Relaxed surfaces of Cu6LiO8 (Fm-3m)

Miller indices refer to the conventional cell with roughly a = 8.9 Å. A slab's termination, or an adsorbate's site, needn't be the most stable one. Unless it was free, the lattice is the bulk crystal's, which may come from another functional.

A (111) slab with OH added as an adsorbate (12 Cu, 1 H, 2 Li and 17 O atoms, net moment 4.9 μB), relaxed in r2SCAN with the first 15 atoms held:
32
Lattice="6.3194 0 0 -3.1597 5.4727 0 0 0 22.9914" pbc="T T F"
O 1.838 1.061 6.018
O 4.481 1.061 6.018
O 3.16 3.35 6.018
Li 0 0 6.628
Cu 3.16 0.047 6.65
Cu 1.62 2.713 6.65
Cu 4.699 2.713 6.65
O 0 2.086 7.29
O -1.353 4.43 7.29
O 1.353 4.43 7.29
O 0 0 8.756
Cu 0 1.824 9.134
Cu -1.58 4.561 9.134
Cu 1.58 4.561 9.134
O 0 3.648 9.512
O -0.011 1.557 10.983
O -1.799 4.687 10.989
O 1.806 4.704 10.983
Li -0.014 3.657 11.612
Cu 1.581 0.914 11.706
Cu 4.728 0.919 11.717
Cu 3.158 3.647 11.706
O 3.169 0.265 12.44
O 1.754 2.636 12.384
O 4.515 2.596 12.44
Cu 1.433 2.821 14.23
Cu 2.768 0.129 14.316
Cu 4.432 3.01 14.316
O -0.117 3.716 14.403
O 2.934 1.955 14.811
O -2.313 4.984 14.761
H -2.676 5.194 15.627

A (111) slab with OH added as an adsorbate (12 Cu, 1 H, 2 Li and 17 O atoms, net moment 4.9 μB), relaxed in r2SCAN with the first 15 atoms held:
32
Lattice="6.3194 0 0 -3.1597 5.4727 0 0 0 22.9914" pbc="T T F"
O 1.838 1.061 6.018
O 4.481 1.061 6.018
O 3.16 3.35 6.018
Li 0 0 6.628
Cu 3.16 0.047 6.65
Cu 1.62 2.713 6.65
Cu 4.699 2.713 6.65
O 0 2.086 7.29
O -1.353 4.43 7.29
O 1.353 4.43 7.29
O 0 0 8.756
Cu 0 1.824 9.134
Cu -1.58 4.561 9.134
Cu 1.58 4.561 9.134
O 0 3.648 9.512
O 0 1.542 10.976
O -1.778 4.717 10.978
O 1.777 4.717 10.978
Li 0 3.669 11.607
Cu 1.593 0.915 11.75
Cu 4.726 0.915 11.75
Cu 3.16 3.678 11.7
O 1.753 2.65 12.394
O 4.566 2.65 12.394
O 3.16 0.252 12.599
Cu -1.605 2.838 14.241
Cu 1.603 2.838 14.24
O -0.001 3.728 14.387
Cu 3.158 0.141 14.469
O 3.159 1.994 14.766
O -0.004 5.403 16.246
H 3.156 0.829 16.6

A (111) slab (12 Cu, 2 Li and 16 O atoms, net moment 2 μB), relaxed in r2SCAN with the first 15 atoms held:
30
Lattice="6.3194 0 0 -3.1597 5.4727 0 0 0 22.9914" pbc="T T F"
O 1.838 1.061 6.018
O 4.481 1.061 6.018
O 3.16 3.35 6.018
Li 0 0 6.628
Cu 3.16 0.047 6.65
Cu 1.62 2.713 6.65
Cu 4.699 2.713 6.65
O 0 2.086 7.29
O -1.353 4.43 7.29
O 1.353 4.43 7.29
O 0 0 8.756
Cu 0 1.824 9.134
Cu -1.58 4.561 9.134
Cu 1.58 4.561 9.134
O 0 3.648 9.512
O 0.004 1.578 10.975
O -1.788 4.681 10.975
O 1.795 4.68 10.975
Li 0.005 3.646 11.607
Cu 1.588 0.911 11.712
Cu 4.739 0.913 11.71
Cu 3.164 3.642 11.712
O 3.162 0.236 12.466
O 1.794 2.613 12.467
O 4.537 2.616 12.466
Cu 3.17 0.02 14.341
Cu 1.616 2.715 14.343
Cu 4.727 2.717 14.341
O 0.01 3.643 14.574
O 3.174 1.816 14.845

A (111) slab with H2O added as an adsorbate (12 Cu, 2 H, 2 Li and 17 O atoms, net moment 4.8 μB), relaxed in r2SCAN with the first 15 atoms held:
33
Lattice="6.3194 0 0 -3.1597 5.4727 0 0 0 22.9914" pbc="T T F"
O 3.16 1.824 5.64
O 0 3.648 5.93
Cu 3.16 0.036 6.16
Cu 1.611 2.718 6.16
Cu 4.708 2.718 6.16
O 3.16 0.252 8.044
O 1.798 2.61 8.044
O 4.521 2.61 8.044
Cu 1.58 0.912 8.778
Cu 4.74 0.912 8.778
Li 0 3.648 8.778
Cu 3.16 3.648 8.778
O 0 1.572 9.512
O -1.798 4.687 9.512
O 1.798 4.687 9.512
O 0 3.648 10.975
Cu -0.004 1.83 11.358
Cu -1.576 4.558 11.362
Cu 1.573 4.561 11.358
O 6.317 0.001 11.722
O -0.01 2.083 13.195
O -1.358 4.433 13.208
O 1.351 4.441 13.195
Li -3.155 5.47 13.816
Cu 3.155 0.045 13.871
Cu 1.603 2.723 13.866
Cu 4.699 2.719 13.872
O 1.829 1.063 14.513
O 4.481 1.061 14.519
O 3.154 3.357 14.513
O 0.48 3.364 16.002
H 0.57 2.446 16.285
H 1.297 3.784 16.296
